Relaxed point defects in ReTeSeCl4 (I-4)

Each is one defect in a periodic cell, named by the atoms that it adds and removes. Nearby atoms may have rearranged, and its site needn't be the most stable one. Unless it was free, the lattice is the bulk crystal's, which may come from another functional.

Se in place of one Cl atom (Cl31Re8Se9Te8, charge -3), relaxed in r2SCAN+rVV10:
56
Lattice="10.7931 0 0 0 -10.7931 0 0 0 -13.2941" pbc="T T T"
Cl 6.435 -7.944 -13.191
Cl 4.212 -2.882 -13.024
Re 0.208 -9.457 -12.311
Re 10.46 -1.326 -12.335
Cl 9.916 -7.215 -12.107
Cl 0.726 -3.569 -12.103
Se 8.767 -10.375 -12.008
Se 1.887 -0.379 -11.953
Te 8.745 -3.286 -11.552
Te 1.903 -7.601 -11.331
Cl 3.979 -8.736 -10.921
Cl 6.739 -2.157 -10.939
Cl 6.982 -6.009 -10.066
Cl 3.819 -4.999 -10.083
Cl 10.206 -1.614 -9.88
Se 0.539 -9.202 -9.738
Cl 3.485 -1.516 -9.304
Cl 7.507 -9.511 -8.977
Te 2.2 -3.399 -8.494
Te 8.683 -7.505 -8.414
Se 5.867 -3.51 -7.968
Se 4.954 -7.418 -7.905
Cl 9 -4.748 -7.851
Cl 1.797 -6.088 -7.795
Re 6.726 -5.76 -7.591
Re 4.075 -5.143 -7.603
Cl 3.377 -10.064 -7.026
Cl 8.315 -1.163 -6.854
Cl 1.209 -2.338 -6.613
Cl 9.79 -8.324 -6.487
Re 5.045 -6.791 -5.567
Re 5.717 -4.121 -5.623
Te 2.706 -8.337 -5.35
Cl 4.705 -1.867 -5.396
Cl 6.208 -8.938 -5.311
Se 7.346 -5.914 -5.251
Se 3.457 -4.958 -5.245
Te 7.452 -2.169 -4.878
Cl 9.499 -3.293 -4.347
Cl 1.227 -6.597 -3.875
Cl 9.222 -10.248 -3.511
Cl 1.672 -0.523 -3.452
Cl 5.998 -3.8 -3.164
Cl 4.945 -6.936 -3.132
Cl 8.687 -6.749 -2.318
Cl 2.161 -4.004 -2.338
Te 7.491 -8.739 -1.86
Te 3.266 -2.003 -1.732
Se 0.411 -8.8 -1.368
Se 10.363 -1.942 -1.393
Cl 7.181 -0.748 -1.311
Cl 3.54 -10.001 -1.178
Re 9.437 -10.496 -1.056
Re 1.307 -0.256 -1.014
Cl 7.828 -4.284 -0.204
Cl 2.906 -6.525 -0.118

Se in place of one Cl atom (Cl31Re8Se9Te8, charge +2, atomic moments summing to 0.8 μB), loosely relaxed in r2SCAN+rVV10:
56
Lattice="10.7931 0 0 0 -10.7931 0 0 0 -13.2941" pbc="T T T"
Cl 4.272 -2.736 -13.125
Cl 6.508 -7.896 -12.951
Re 0.232 -9.362 -12.361
Re 10.562 -1.275 -12.302
Cl 0.944 -3.459 -12.154
Cl 9.959 -7.148 -12.128
Se 1.988 -0.229 -12.106
Se 8.845 -10.349 -11.887
Te 1.995 -7.394 -11.661
Te 8.76 -3.258 -11.532
Cl 3.957 -8.53 -10.978
Cl 6.85 -2.102 -10.825
Cl 6.809 -5.749 -10.033
Cl 0.532 -9.065 -9.92
Cl 3.835 -4.619 -9.907
Cl 10.504 -1.54 -9.766
Cl 3.125 -1.472 -9.669
Te 1.732 -3.374 -9.306
Cl 7.26 -9.451 -8.979
Te 8.501 -7.493 -8.478
Se 4.828 -7.223 -7.967
Cl 1.758 -5.847 -7.821
Cl 8.95 -4.727 -7.841
Se 5.871 -3.357 -7.681
Re 6.673 -5.652 -7.561
Re 4.03 -4.965 -7.359
Cl 2.559 -9.722 -7.024
Se 2.559 -2.833 -6.958
Cl 9.597 -8.376 -6.605
Cl 8.32 -1.197 -6.573
Re 5.13 -6.82 -5.6
Cl 6.109 -9.069 -5.543
Re 5.765 -4.17 -5.39
Se 7.404 -5.985 -5.259
Te 3.351 -8.816 -4.982
Se 3.524 -5.126 -4.973
Cl 4.761 -1.919 -5.02
Te 7.641 -2.336 -4.619
Cl 1.338 -7.679 -4.448
Cl 9.654 -3.531 -4.334
Cl 1.459 -0.545 -3.535
Cl 9.042 -10.262 -3.4
Cl 4.886 -7.246 -3.181
Cl 6.066 -4.022 -2.965
Cl 8.526 -6.76 -2.255
Cl 2.038 -3.974 -2.265
Te 3.218 -1.967 -1.804
Te 7.401 -8.758 -1.649
Cl 3.466 -9.948 -1.428
Se 0.279 -8.777 -1.428
Se 10.32 -1.928 -1.341
Cl 7.152 -0.755 -1.096
Re 1.251 -0.204 -1.101
Re 9.379 -10.494 -0.967
Cl 2.915 -6.507 -0.336
Cl 7.863 -4.194 -0.154

Se in place of one Cl atom (Cl31Re8Se9Te8, charge -2, atomic moments summing to 0.7 μB), relaxed in r2SCAN+rVV10:
56
Lattice="10.7931 0 0 0 -10.7931 0 0 0 -13.2941" pbc="T T T"
Cl 6.417 -7.949 -13.167
Cl 4.226 -2.867 -13.042
Re 0.199 -9.467 -12.301
Re 10.461 -1.339 -12.335
Cl 9.899 -7.229 -12.095
Cl 0.734 -3.576 -12.111
Se 8.762 -10.397 -11.996
Se 1.887 -0.385 -11.954
Te 8.747 -3.304 -11.571
Te 1.885 -7.596 -11.336
Cl 3.96 -8.723 -10.892
Cl 6.743 -2.174 -10.949
Cl 7.006 -6.004 -10.07
Cl 3.817 -4.968 -10.083
Cl 10.214 -1.634 -9.882
Se 0.524 -9.204 -9.732
Cl 3.387 -1.497 -9.193
Cl 7.535 -9.485 -8.965
Te 2.182 -3.407 -8.463
Te 8.726 -7.492 -8.43
Se 5.874 -3.498 -7.994
Se 4.998 -7.406 -7.924
Cl 9.016 -4.723 -7.864
Cl 1.844 -6.16 -7.807
Re 6.753 -5.741 -7.61
Re 4.098 -5.145 -7.617
Cl 3.068 -9.896 -7.054
Cl 8.37 -1.167 -6.861
Cl 1.225 -2.38 -6.554
Cl 9.775 -8.309 -6.467
Re 5.096 -6.749 -5.586
Re 5.741 -4.09 -5.646
Cl 4.758 -1.818 -5.439
Cl 6.159 -8.941 -5.329
Se 7.378 -5.881 -5.271
Se 3.486 -4.927 -5.269
Te 2.884 -8.406 -5.107
Te 7.507 -2.165 -4.892
Cl 9.525 -3.325 -4.356
Cl 1.237 -6.743 -4.003
Cl 9.204 -10.239 -3.502
Cl 1.63 -0.529 -3.463
Cl 4.895 -6.926 -3.16
Cl 6 -3.78 -3.193
Cl 8.643 -6.749 -2.315
Cl 2.162 -4.01 -2.327
Te 7.476 -8.755 -1.824
Te 3.264 -1.999 -1.735
Se 10.357 -1.947 -1.392
Se 0.392 -8.802 -1.35
Cl 7.173 -0.753 -1.307
Cl 3.537 -10.015 -1.204
Re 9.426 -10.505 -1.046
Re 1.298 -0.257 -1.015
Cl 7.822 -4.274 -0.228
Cl 2.9 -6.567 -0.144

Cl in place of one Re atom (Cl33Re7Se8Te8, charge +2), loosely relaxed in r2SCAN+rVV10:
56
Lattice="10.7931 0 0 0 -10.7931 0 0 0 -13.2941" pbc="T T T"
Cl 8.393 -4.59 -13.28
Cl 6.161 -8.366 -13.207
Cl 10.651 -7.698 -13.197
Cl 4.278 -2.724 -13.223
Cl 2.894 -6.805 -12.829
Re 10.391 -1.199 -12.402
Se 8.868 -10.183 -12.234
Se 1.816 -0.298 -12.185
Cl 0.983 -3.237 -11.94
Te 9.007 -3.353 -11.376
Cl 6.907 -2.29 -11.14
Cl 4.188 -9.043 -10.762
Cl 0.266 -6.093 -10.759
Te 2.454 -7.296 -10.585
Cl 0.929 -9.184 -10.285
Cl 7.126 -5.904 -10.07
Cl 3.881 -4.883 -10.117
Cl 10.175 -1.244 -9.951
Cl 3.24 -1.388 -9.106
Cl 7.576 -9.432 -9.021
Te 8.724 -7.481 -8.311
Te 2.116 -3.305 -8.345
Se 5.058 -7.36 -7.992
Se 5.848 -3.434 -7.982
Cl 1.881 -6.216 -7.779
Cl 9.026 -4.646 -7.792
Re 6.78 -5.67 -7.622
Re 4.099 -5.125 -7.638
Cl 2.472 -9.622 -6.968
Cl 8.295 -1.174 -6.851
Cl 1.219 -2.397 -6.4
Cl 9.602 -8.4 -6.331
Re 5.132 -6.747 -5.648
Re 5.68 -4.08 -5.641
Cl 6.168 -8.981 -5.423
Cl 4.661 -1.825 -5.417
Se 7.365 -5.815 -5.271
Se 3.445 -5.002 -5.3
Te 3.343 -8.705 -4.977
Te 7.437 -2.154 -4.9
Cl 1.38 -7.536 -4.338
Cl 9.44 -3.303 -4.301
Cl 9.101 -10.531 -3.576
Cl 1.401 -0.561 -3.567
Cl 4.794 -7.052 -3.203
Cl 5.868 -3.844 -3.19
Cl 8.208 -7.061 -2.359
Cl 2.141 -4.143 -2.25
Te 7.119 -9.079 -1.9
Te 3.186 -2.06 -1.898
Se 10.754 -8.998 -1.645
Cl 3.323 -10.013 -1.399
Se 10.347 -2.189 -1.351
Cl 7.111 -1.231 -1.382
Re 9.137 -0.071 -1.19
Re 1.163 -0.353 -1.135

Cl in place of one Re atom (Cl33Re7Se8Te8, charge -2), loosely relaxed in r2SCAN+rVV10:
56
Lattice="10.7931 0 0 0 -10.7931 0 0 0 -13.2941" pbc="T T T"
Cl 4.606 -2.6 -13.286
Cl 6.32 -8.355 -13.19
Cl 7.901 -4.341 -13.234
Re 10.676 -1.266 -12.342
Se 1.876 -10.698 -12.088
Se 8.935 -10.448 -12.137
Cl 1.57 -2.974 -11.981
Cl 9.897 -7.936 -11.879
Te 8.848 -3.201 -11.341
Te 1.666 -8.029 -11.219
Cl 6.881 -1.352 -11.239
Cl 10.399 -5.05 -10.869
Cl 4.004 -8.634 -10.741
Cl 3.787 -5.072 -10.162
Cl 7.043 -6.057 -10.094
Cl 10.416 -1.463 -9.872
Cl 0.769 -9.27 -9.197
Cl 3.336 -1.465 -9.12
Cl 7.63 -9.493 -9.046
Te 2.164 -3.452 -8.586
Te 8.733 -7.505 -8.394
Se 5.824 -3.563 -8.113
Se 4.987 -7.481 -7.97
Cl 1.823 -6.233 -7.892
Cl 8.955 -4.706 -7.798
Re 6.734 -5.785 -7.662
Re 4.067 -5.223 -7.712
Cl 8.346 -1.251 -6.97
Cl 2.593 -9.813 -6.704
Cl 1.151 -2.572 -6.613
Cl 9.588 -8.364 -6.353
Re 5.676 -4.12 -5.741
Re 5.104 -6.777 -5.645
Cl 4.667 -1.866 -5.57
Cl 6.151 -9.019 -5.38
Se 3.424 -5.01 -5.374
Se 7.341 -5.868 -5.316
Te 7.442 -2.187 -4.994
Te 3.386 -8.728 -4.78
Cl 9.425 -3.334 -4.349
Cl 1.365 -7.597 -4.234
Cl 9.131 -10.486 -3.646
Cl 1.525 -0.645 -3.611
Cl 5.935 -3.812 -3.299
Cl 4.876 -6.966 -3.185
Cl 8.419 -7 -2.321
Cl 2.417 -4.124 -2.263
Te 7.38 -9.107 -1.874
Te 3.365 -1.951 -1.883
Cl 3.498 -9.95 -1.489
Cl 7.21 -1.11 -1.471
Se 0.146 -9.043 -1.346
Se 10.539 -2.162 -1.301
Re 1.324 -0.288 -1.122
Re 9.37 -0.011 -1.144
Cl 2.339 -6.97 -0.071

Cl in place of one Re atom (Cl33Re7Se8Te8, charge +1, atomic moments summing to 1 μB), loosely relaxed in r2SCAN+rVV10:
56
Lattice="10.7931 0 0 0 -10.7931 0 0 0 -13.2941" pbc="T T T"
Cl 6.216 -8.383 -13.168
Cl 4.273 -2.633 -13.224
Cl 10.577 -7.692 -13.062
Cl 2.887 -7.074 -12.682
Re 10.447 -1.23 -12.461
Se 1.801 -0.196 -12.282
Se 8.955 -10.235 -12.248
Cl 0.935 -3.319 -12.072
Te 8.959 -3.315 -11.473
Cl 6.867 -2.262 -11.071
Cl 4.141 -9.23 -10.57
Cl 0.351 -6.063 -10.643
Te 2.428 -7.439 -10.418
Cl 7.075 -5.912 -10.075
Cl 3.84 -4.898 -10.087
Cl 0.85 -9.194 -10
Cl 10.275 -1.322 -9.994
Cl 3.25 -1.409 -9.149
Cl 7.545 -9.438 -9.018
Te 8.696 -7.469 -8.367
Te 2.114 -3.317 -8.393
Se 5.031 -7.349 -7.974
Se 5.846 -3.428 -7.975
Cl 9.007 -4.657 -7.818
Cl 1.869 -6.206 -7.7
Re 6.763 -5.671 -7.625
Re 4.087 -5.106 -7.612
Cl 2.521 -9.635 -6.949
Cl 8.286 -1.167 -6.864
Cl 1.202 -2.363 -6.466
Cl 9.615 -8.363 -6.386
Re 5.121 -6.732 -5.633
Re 5.695 -4.076 -5.633
Cl 6.149 -8.972 -5.418
Cl 4.687 -1.819 -5.409
Se 7.367 -5.828 -5.28
Se 3.452 -4.969 -5.27
Te 3.348 -8.693 -4.949
Te 7.463 -2.17 -4.903
Cl 1.363 -7.538 -4.353
Cl 9.469 -3.337 -4.37
Cl 9.05 -10.456 -3.667
Cl 1.397 -0.559 -3.668
Cl 4.796 -7.029 -3.194
Cl 5.932 -3.837 -3.188
Cl 8.213 -6.991 -2.34
Cl 2.17 -4.187 -2.21
Te 7.166 -9.058 -1.898
Te 3.194 -2.067 -1.935
Se 0.014 -8.935 -1.597
Cl 3.382 -10.039 -1.541
Se 10.337 -2.144 -1.438
Cl 7.1 -1.101 -1.372
Re 9.229 -10.77 -1.262
Re 1.181 -0.33 -1.242
Cl 8.23 -4.554 -0.051

Cl in place of one Re atom (Cl33Re7Se8Te8, charge -1, atomic moments summing to 1 μB), loosely relaxed in r2SCAN+rVV10:
56
Lattice="10.7931 0 0 0 -10.7931 0 0 0 -13.2941" pbc="T T T"
Cl 7.895 -4.34 -13.251
Cl 4.599 -2.569 -13.259
Cl 6.322 -8.361 -13.171
Re 10.633 -1.272 -12.334
Se 1.843 -10.684 -12.087
Se 8.905 -10.443 -12.102
Cl 9.971 -7.943 -12.058
Cl 1.569 -2.915 -11.982
Te 8.844 -3.23 -11.357
Cl 6.936 -1.294 -11.287
Te 1.697 -8.035 -11.235
Cl 10.422 -5.054 -10.932
Cl 3.995 -8.649 -10.753
Cl 3.787 -5.069 -10.156
Cl 7.041 -6.048 -10.092
Cl 10.382 -1.483 -9.879
Cl 0.759 -9.278 -9.262
Cl 3.322 -1.463 -9.125
Cl 7.631 -9.483 -9.048
Te 2.161 -3.449 -8.562
Te 8.732 -7.494 -8.388
Se 5.818 -3.555 -8.1
Se 4.997 -7.474 -7.963
Cl 1.83 -6.243 -7.899
Cl 8.957 -4.7 -7.81
Re 6.737 -5.775 -7.655
Re 4.067 -5.221 -7.702
Cl 8.335 -1.237 -6.954
Cl 2.583 -9.808 -6.717
Cl 1.148 -2.561 -6.606
Cl 9.613 -8.364 -6.371
Re 5.672 -4.115 -5.729
Re 5.109 -6.775 -5.639
Cl 4.66 -1.865 -5.55
Cl 6.162 -9.012 -5.371
Se 3.422 -5.015 -5.363
Se 7.344 -5.858 -5.307
Te 7.437 -2.181 -4.986
Te 3.398 -8.737 -4.794
Cl 9.422 -3.321 -4.339
Cl 1.371 -7.625 -4.215
Cl 9.158 -10.485 -3.605
Cl 1.517 -0.67 -3.585
Cl 5.926 -3.812 -3.285
Cl 4.874 -6.979 -3.181
Cl 8.414 -7.011 -2.289
Cl 2.412 -4.132 -2.195
Te 7.372 -9.099 -1.854
Te 3.367 -1.971 -1.869
Cl 3.47 -9.952 -1.492
Se 0.145 -9.029 -1.378
Cl 7.242 -1.135 -1.427
Se 10.54 -2.18 -1.29
Re 1.291 -0.268 -1.147
Re 9.368 -0.034 -1.129
Cl 2.356 -7.03 -0.096

Cl in place of one Re atom (Cl33Re7Se8Te8, charge -3, atomic moments summing to 0.9 μB), loosely relaxed in r2SCAN+rVV10:
56
Lattice="10.7931 0 0 0 -10.7931 0 0 0 -13.2941" pbc="T T T"
Cl 6.309 -8.428 -13.171
Cl 7.983 -4.408 -13.132
Re 10.715 -1.337 -12.312
Se 1.869 -10.69 -12.151
Se 9.008 -10.482 -12.157
Cl 1.641 -3.01 -11.964
Cl 9.654 -7.787 -11.903
Te 1.464 -7.946 -11.34
Te 8.906 -3.202 -11.259
Cl 6.872 -1.534 -11.06
Cl 3.801 -8.524 -10.694
Cl 10.536 -5.056 -10.694
Cl 3.82 -5.031 -10.167
Cl 7.04 -6.001 -10.095
Cl 10.493 -1.462 -9.832
Cl 0.603 -9.161 -9.231
Cl 7.616 -9.464 -9.091
Cl 3.364 -1.442 -9.129
Te 2.18 -3.441 -8.634
Te 8.731 -7.48 -8.451
Se 5.833 -3.536 -8.09
Se 4.992 -7.458 -7.997
Cl 1.842 -6.211 -7.916
Cl 8.952 -4.689 -7.763
Re 6.736 -5.768 -7.661
Re 4.077 -5.2 -7.716
Cl 8.307 -1.215 -6.932
Cl 2.585 -9.785 -6.788
Cl 1.153 -2.572 -6.652
Cl 9.554 -8.347 -6.391
Re 5.096 -6.778 -5.662
Re 5.683 -4.123 -5.726
Cl 4.684 -1.865 -5.525
Cl 6.12 -9.03 -5.398
Se 3.426 -5.002 -5.38
Se 7.338 -5.887 -5.316
Te 7.446 -2.199 -4.956
Te 3.341 -8.709 -4.838
Cl 1.333 -7.54 -4.36
Cl 9.444 -3.342 -4.357
Cl 9.139 -10.517 -3.642
Cl 1.558 -0.677 -3.645
Cl 5.952 -3.848 -3.279
Cl 4.842 -6.999 -3.205
Cl 8.385 -6.994 -2.288
Cl 2.403 -4.173 -2.271
Te 3.373 -2.01 -1.86
Te 7.411 -9.146 -1.849
Cl 3.559 -10.024 -1.524
Se 0.22 -9.023 -1.39
Cl 7.215 -1.112 -1.42
Se 10.557 -2.197 -1.285
Re 1.362 -0.339 -1.139
Re 9.426 -0.023 -1.143
Cl 2.371 -6.838 -0.078
Cl 4.66 -2.722 -0.01

Cl in place of one Te atom (Cl33Re8Se8Te7, charge +1), loosely relaxed in r2SCAN+rVV10:
56
Lattice="10.7931 0 0 0 -10.7931 0 0 0 -13.2941" pbc="T T T"
Cl 6.436 -7.95 -13.067
Cl 4.346 -2.864 -13.139
Re 0.308 -9.312 -12.222
Cl 2.531 -7.754 -12.155
Re 10.597 -1.143 -12.179
Cl 9.964 -7.226 -12.112
Se 8.875 -10.226 -11.89
Cl 0.847 -3.357 -11.938
Se 2.133 -0.34 -11.936
Te 8.815 -3.159 -11.464
Cl 6.815 -2.034 -10.907
Cl 3.75 -9.374 -10.614
Cl 6.982 -5.898 -10.167
Cl 3.716 -4.968 -10.126
Cl 0.501 -9.106 -9.898
Cl 10.348 -1.382 -9.79
Cl 7.536 -9.463 -8.985
Cl 3.186 -1.494 -9.025
Te 8.695 -7.453 -8.513
Te 2.051 -3.488 -8.424
Se 5.004 -7.414 -8.086
Se 5.746 -3.491 -8.028
Cl 1.827 -6.288 -7.89
Cl 8.949 -4.639 -7.937
Re 6.73 -5.704 -7.72
Re 4.03 -5.213 -7.699
Cl 2.491 -9.749 -6.889
Cl 8.348 -1.2 -6.773
Cl 9.731 -8.273 -6.567
Cl 1.103 -2.6 -6.446
Re 5.132 -6.809 -5.717
Re 5.667 -4.152 -5.68
Cl 6.163 -9.046 -5.498
Se 7.377 -5.893 -5.381
Cl 4.626 -1.916 -5.445
Se 3.43 -5.076 -5.346
Te 3.379 -8.764 -4.956
Te 7.415 -2.197 -4.855
Cl 1.393 -7.612 -4.327
Cl 9.386 -3.338 -4.173
Cl 9.196 -10.283 -3.379
Cl 1.582 -0.488 -3.399
Cl 4.906 -7.061 -3.274
Cl 5.878 -3.913 -3.231
Cl 8.592 -6.734 -2.287
Cl 2.136 -3.918 -2.338
Te 3.347 -1.962 -1.772
Te 7.485 -8.749 -1.725
Cl 3.627 -9.907 -1.32
Se 0.41 -8.742 -1.342
Se 10.505 -1.853 -1.219
Cl 7.305 -0.747 -1.106
Re 1.448 -0.124 -0.957
Re 9.508 -10.443 -0.944
Cl 2.105 -6.194 -0.223
Cl 8.041 -4.15 -0.146

Cl in place of one Te atom (Cl33Re8Se8Te7, charge -1), loosely relaxed in r2SCAN+rVV10:
56
Lattice="10.7931 0 0 0 -10.7931 0 0 0 -13.2941" pbc="T T T"
Cl 4.251 -2.952 -13.146
Cl 6.475 -7.885 -12.998
Re 10.543 -1.254 -12.262
Re 0.384 -9.376 -12.247
Cl 2.677 -7.916 -12.123
Cl 10.098 -7.228 -12.044
Cl 0.697 -3.525 -12.035
Se 8.942 -10.237 -11.881
Se 2.008 -0.41 -11.929
Te 8.744 -3.148 -11.462
Cl 6.754 -1.951 -10.91
Cl 3.913 -9.264 -10.567
Cl 6.959 -5.93 -10.137
Cl 3.724 -4.892 -10.096
Cl 0.55 -9.145 -9.868
Cl 10.306 -1.525 -9.802
Cl 7.432 -9.481 -8.98
Cl 3.284 -1.371 -8.993
Te 8.634 -7.495 -8.5
Te 2.135 -3.362 -8.41
Se 4.949 -7.371 -8.035
Se 5.826 -3.462 -8.02
Cl 8.98 -4.708 -7.923
Cl 1.813 -6.135 -7.842
Re 6.722 -5.713 -7.686
Re 4.063 -5.124 -7.659
Cl 2.437 -9.62 -6.869
Cl 8.396 -1.191 -6.831
Cl 9.653 -8.331 -6.537
Cl 1.198 -2.465 -6.419
Re 5.111 -6.75 -5.681
Re 5.714 -4.095 -5.673
Cl 6.093 -9.013 -5.452
Cl 4.725 -1.832 -5.427
Se 7.371 -5.877 -5.349
Se 3.465 -4.974 -5.312
Te 3.309 -8.649 -4.912
Te 7.504 -2.19 -4.885
Cl 1.333 -7.454 -4.342
Cl 9.483 -3.371 -4.296
Cl 1.568 -0.514 -3.452
Cl 9.163 -10.213 -3.387
Cl 4.861 -7.011 -3.227
Cl 5.971 -3.836 -3.218
Cl 2.026 -4.024 -2.37
Cl 8.628 -6.663 -2.256
Te 3.24 -2.05 -1.786
Te 7.521 -8.686 -1.661
Cl 3.631 -10.101 -1.281
Se 0.463 -8.783 -1.321
Se 10.361 -1.892 -1.303
Cl 7.233 -0.65 -1.093
Re 1.355 -0.249 -0.981
Re 9.5 -10.431 -0.94
Cl 2.207 -6.352 -0.331
Cl 7.854 -4.156 -0.117

Cl in place of one Te atom (Cl33Re8Se8Te7, charge -2, atomic moments summing to 0.8 μB), relaxed in r2SCAN+rVV10:
56
Lattice="10.7931 0 0 0 -10.7931 0 0 0 -13.2941" pbc="T T T"
Cl 4.309 -2.829 -13.16
Cl 6.352 -7.981 -12.976
Re 10.56 -1.248 -12.263
Re 0.296 -9.343 -12.194
Cl 0.836 -3.482 -12.077
Cl 2.216 -7.89 -11.958
Cl 9.84 -7.249 -11.954
Se 8.868 -10.325 -11.857
Se 2.001 -0.304 -11.879
Te 8.855 -3.239 -11.521
Cl 6.833 -2.119 -10.917
Cl 4.307 -9.718 -10.372
Cl 6.991 -5.923 -10.14
Cl 3.722 -4.927 -10.114
Cl 0.403 -9.212 -9.765
Cl 10.306 -1.604 -9.806
Cl 3.257 -1.44 -9.061
Cl 7.497 -9.426 -8.966
Te 8.698 -7.459 -8.491
Te 2.119 -3.416 -8.43
Se 4.995 -7.4 -8.065
Se 5.806 -3.467 -8.035
Cl 1.867 -6.264 -7.851
Cl 8.981 -4.643 -7.914
Re 6.738 -5.705 -7.697
Re 4.07 -5.164 -7.678
Cl 2.503 -9.696 -6.846
Cl 8.373 -1.159 -6.827
Cl 9.673 -8.293 -6.495
Cl 1.203 -2.494 -6.425
Re 5.14 -6.763 -5.704
Re 5.699 -4.096 -5.69
Cl 6.154 -9.013 -5.455
Se 7.381 -5.852 -5.359
Cl 4.682 -1.841 -5.447
Se 3.463 -5.018 -5.339
Te 3.367 -8.68 -4.908
Te 7.458 -2.164 -4.891
Cl 1.382 -7.518 -4.325
Cl 9.451 -3.315 -4.28
Cl 9.144 -10.196 -3.37
Cl 1.58 -0.35 -3.424
Cl 4.889 -7.005 -3.247
Cl 5.945 -3.817 -3.227
Cl 2.206 -3.748 -2.528
Cl 8.477 -6.715 -2.247
Te 3.328 -1.797 -1.756
Te 7.428 -8.765 -1.622
Se 10.441 -1.849 -1.313
Cl 3.558 -9.847 -1.202
Se 0.345 -8.692 -1.249
Cl 7.223 -0.748 -1.127
Re 9.462 -10.443 -0.911
Re 1.346 -0.12 -0.937
Cl 2.273 -6.327 -0.772
Cl 7.935 -4.186 -0.2

Cl in place of one Se atom (Cl33Re8Se7Te8, charge +1), relaxed in r2SCAN+rVV10:
56
Lattice="10.7931 0 0 0 -10.7931 0 0 0 -13.2941" pbc="T T T"
Cl 6.631 -7.791 -13.105
Cl 4.119 -3 -13.061
Re 0.359 -9.446 -12.357
Re 10.494 -1.298 -12.318
Cl 10.216 -7.201 -12.175
Cl 0.637 -3.566 -12.073
Se 8.878 -10.278 -11.983
Se 1.98 -0.463 -11.998
Te 2.212 -7.585 -11.543
Te 8.647 -3.165 -11.53
Cl 4.142 -8.829 -10.991
Cl 6.698 -1.92 -11.011
Cl 6.984 -5.944 -10.1
Cl 3.808 -4.85 -10.103
Cl 0.564 -9.243 -9.943
Cl 10.243 -1.538 -9.881
Cl 7.446 -9.489 -8.995
Cl 3.346 -1.305 -9.004
Te 8.622 -7.502 -8.406
Te 2.161 -3.285 -8.412
Se 4.93 -7.349 -7.994
Se 5.844 -3.446 -7.994
Cl 1.796 -6.064 -7.883
Cl 8.978 -4.727 -7.878
Re 6.715 -5.704 -7.647
Re 4.06 -5.09 -7.647
Cl 2.367 -9.587 -6.83
Cl 8.382 -1.209 -6.85
Cl 9.599 -8.383 -6.452
Cl 1.19 -2.396 -6.461
Re 5.08 -6.724 -5.65
Re 5.692 -4.071 -5.649
Cl 6.067 -8.985 -5.422
Cl 4.722 -1.805 -5.411
Se 7.337 -5.853 -5.302
Se 3.432 -4.942 -5.303
Te 3.292 -8.639 -4.883
Te 7.504 -2.177 -4.895
Cl 9.48 -3.376 -4.315
Cl 1.319 -7.472 -4.223
Cl 1.579 -0.594 -3.458
Cl 9.246 -10.206 -3.448
Cl 4.852 -6.989 -3.195
Cl 5.93 -3.81 -3.191
Cl 8.819 -6.707 -2.312
Cl 1.933 -4.124 -2.264
Te 7.572 -8.636 -1.786
Te 3.185 -2.194 -1.76
Cl 0.467 -8.898 -1.36
Se 10.332 -1.944 -1.361
Cl 3.567 -10.143 -1.279
Cl 7.281 -0.672 -1.214
Re 9.49 -10.459 -1.037
Re 1.338 -0.312 -1.048
Cl 3.06 -6.652 -0.225
Cl 7.8 -4.143 -0.206

Cl in place of one Se atom (Cl33Re8Se7Te8, charge -1), loosely relaxed in r2SCAN+rVV10:
56
Lattice="10.7931 0 0 0 -10.7931 0 0 0 -13.2941" pbc="T T T"
Cl 6.688 -7.768 -13.134
Cl 4.166 -2.901 -13.101
Re 0.255 -9.424 -12.453
Cl 10.104 -7.172 -12.252
Re 10.523 -1.312 -12.308
Se 8.811 -10.357 -11.972
Cl 0.769 -3.559 -12.009
Se 1.964 -0.342 -12.046
Te 2.024 -7.52 -11.523
Te 8.78 -3.266 -11.508
Cl 6.74 -2.145 -10.97
Cl 4.038 -8.666 -10.905
Cl 6.981 -5.944 -10.051
Cl 3.823 -4.811 -10.077
Cl 0.42 -9.193 -9.964
Cl 10.288 -1.546 -9.835
Cl 3.38 -1.272 -9.004
Cl 7.357 -9.481 -8.938
Te 8.574 -7.521 -8.375
Te 2.18 -3.247 -8.434
Se 4.909 -7.322 -7.965
Cl 1.778 -6.011 -7.873
Se 5.861 -3.425 -7.941
Cl 8.985 -4.747 -7.812
Re 6.703 -5.697 -7.597
Re 4.06 -5.055 -7.622
Cl 2.352 -9.533 -6.882
Cl 8.331 -1.201 -6.79
Cl 1.19 -2.361 -6.481
Cl 9.539 -8.413 -6.416
Re 5.043 -6.709 -5.623
Re 5.684 -4.068 -5.605
Cl 6 -8.986 -5.413
Cl 4.714 -1.79 -5.378
Se 3.411 -4.912 -5.284
Se 7.31 -5.864 -5.246
Te 3.214 -8.586 -4.881
Te 7.483 -2.17 -4.803
Cl 1.248 -7.381 -4.342
Cl 9.468 -3.376 -4.313
Cl 1.53 -0.523 -3.51
Cl 9.208 -10.315 -3.449
Cl 4.764 -7.013 -3.183
Cl 5.92 -3.837 -3.155
Cl 9.057 -6.719 -2.403
Cl 2.007 -4.146 -2.307
Te 7.757 -8.718 -1.76
Te 3.161 -2.106 -1.787
Cl 0.872 -8.695 -1.361
Cl 3.661 -10.234 -1.336
Se 10.366 -2.033 -1.345
Cl 7.135 -1.032 -1.259
Re 1.264 -0.256 -1.083
Re 9.284 -10.686 -0.988
Cl 3.044 -6.457 -0.063
Cl 7.971 -4.403 -0.109
